Relaxed surfaces of SrF2 (P4/nmm)

Miller indices refer to the conventional cell with roughly a = 3.8 Å, c = 6.1 Å. A slab's termination, or an adsorbate's site, needn't be the most stable one. Unless it was free, the lattice is the bulk crystal's, which may come from another functional.

A (100) slab (32 F and 16 Sr atoms), relaxed in r2SCAN:
48
Lattice="7.3407 0 0 3.4346 6.4877 0 0 0 28.6525" pbc="T T F"
F 3.628 3.269 6.538
F 6.412 0.526 7.32
Sr 4.301 1.491 7.806
Sr 9.713 4.697 7.805
F 2.418 0.165 8.124
F 7.662 3.655 8.129
Sr 7.909 1.427 9.166
F 5.655 2.45 9.448
F 3.847 5.446 9.449
F 2.736 2.73 9.523
Sr 6.219 4.832 9.744
F 8.329 6.107 9.702
F 6.908 0.826 11.308
Sr 4.564 1.603 11.513
F 4.82 3.995 11.505
Sr 2.586 4.884 11.517
F 2.534 0.219 11.597
F 7.766 3.755 11.608
Sr 8.152 1.556 13.269
F 5.904 2.411 13.35
F 2.919 2.789 13.321
Sr 6.195 4.836 13.389
F 3.873 5.66 13.371
F 8.324 6.151 13.374
F 2.468 0.334 15.249
Sr 4.597 1.649 15.234
F 6.919 0.825 15.252
F 7.873 3.696 15.302
F 4.888 4.074 15.273
Sr 2.64 4.929 15.354
F 3.026 2.731 17.015
F 8.258 6.266 17.026
Sr 0.865 1.601 17.106
F 5.972 2.49 17.118
Sr 6.228 4.883 17.11
F 3.884 5.659 17.315
F 2.463 0.379 18.921
Sr 4.573 1.654 18.879
F 8.056 3.755 19.1
F 6.945 1.039 19.174
F 5.136 4.036 19.175
Sr 2.883 5.059 19.457
F 3.13 2.831 20.494
F 8.374 6.32 20.499
Sr 1.079 1.789 20.818
Sr 6.491 4.994 20.817
F 4.38 5.959 21.303
F 7.164 3.216 22.085

A (101) slab (20 F and 10 Sr atoms), relaxed in r2SCAN:
30
Lattice="3.7864 0 0 0 7.3407 0 0 0 30.849" pbc="T T F"
F 2.84 4.801 7.942
F 2.84 0.359 8.129
Sr 0.947 6.187 8.791
Sr 2.84 2.584 9.067
F 0.947 3.884 9.67
F 0.947 0.932 10.253
F 2.84 5.829 10.975
F 2.84 2.948 11.384
Sr 0.947 4.257 12.143
Sr 2.84 0.643 12.212
F 0.947 1.974 12.984
F 0.947 6.347 13.422
F 2.84 3.964 14.185
F 2.84 0.988 14.609
Sr 0.947 2.287 15.377
Sr 2.84 6.064 15.472
F 0.947 0.022 16.24
F 0.947 4.386 16.664
F 2.84 2.004 17.427
F 2.84 6.377 17.865
Sr 0.947 0.367 18.637
Sr 2.84 4.094 18.706
F 0.947 5.403 19.465
F 0.947 2.522 19.874
F 2.84 0.078 20.596
F 2.84 4.467 21.179
Sr 0.947 5.767 21.782
Sr 2.84 2.164 22.058
F 0.947 0.651 22.72
F 0.947 3.55 22.907

A (102) slab (20 F and 10 Sr atoms), relaxed in r2SCAN with the first 10 atoms held:
30
Lattice="3.7864 0 0 0 9.8437 0 0 0 26.2857" pbc="T T F"
F 0.947 4.746 11.329
Sr 0.947 7.167 11.28
F 2.84 3.29 12.538
Sr 2.84 0.869 12.586
F 2.84 6.227 13.112
F 0.947 8.739 13.173
F 0.947 1.833 13.748
Sr 0.947 4.254 13.699
F 2.84 0.377 14.957
Sr 2.84 7.799 15.005
F 2.84 9.281 7.427
F 0.947 5.488 7.498
Sr 2.84 6.892 7.775
F 2.84 1.972 8.637
Sr 0.947 0.412 8.717
F 0.947 7.882 8.949
F 2.84 6.123 10.023
Sr 2.84 3.708 10.239
F 0.947 1.808 10.824
F 2.84 9.018 10.815
F 2.84 3.314 15.462
F 0.947 5.948 15.471
Sr 0.947 1.415 16.046
F 0.947 8.843 16.262
F 2.84 7.084 17.336
F 0.947 3.151 17.649
Sr 2.84 4.711 17.568
Sr 0.947 8.074 18.511
F 2.84 9.478 18.788
F 0.947 5.685 18.859

A (201) slab (24 F and 12 Sr atoms), relaxed in r2SCAN with the first 14 atoms held:
36
Lattice="3.7864 0 0 0 13.1352 0 0 0 26.2771" pbc="T T F"
F 0.947 5.203 11.326
F 2.84 11.771 11.326
Sr 0.947 0.081 11.761
F 2.84 7.424 11.994
F 0.947 2.437 12.47
Sr 2.84 9.78 12.703
F 2.84 4.658 13.139
F 0.947 11.225 13.139
Sr 0.947 6.103 13.574
F 2.84 0.31 13.807
F 0.947 8.459 14.283
Sr 2.84 2.666 14.516
F 0.947 4.112 14.951
F 2.84 10.679 14.951
F 2.84 0.637 7.068
Sr 0.947 1.186 8.239
F 2.84 8.399 8.751
F 0.947 12.048 9.039
F 0.947 3.194 9.347
F 2.84 5.71 9.32
Sr 2.84 10.63 9.269
Sr 0.947 7.083 9.835
F 2.84 1.121 10.199
F 0.947 9.591 10.66
Sr 2.84 3.767 10.8
Sr 0.947 12.115 15.477
F 2.84 6.292 15.617
F 0.947 1.627 16.078
Sr 2.84 8.799 16.442
F 2.84 12.689 16.93
Sr 0.947 5.253 17.008
F 0.947 10.173 16.958
F 2.84 3.834 17.238
F 0.947 7.484 17.526
Sr 2.84 1.561 18.038
F 0.947 2.11 19.209
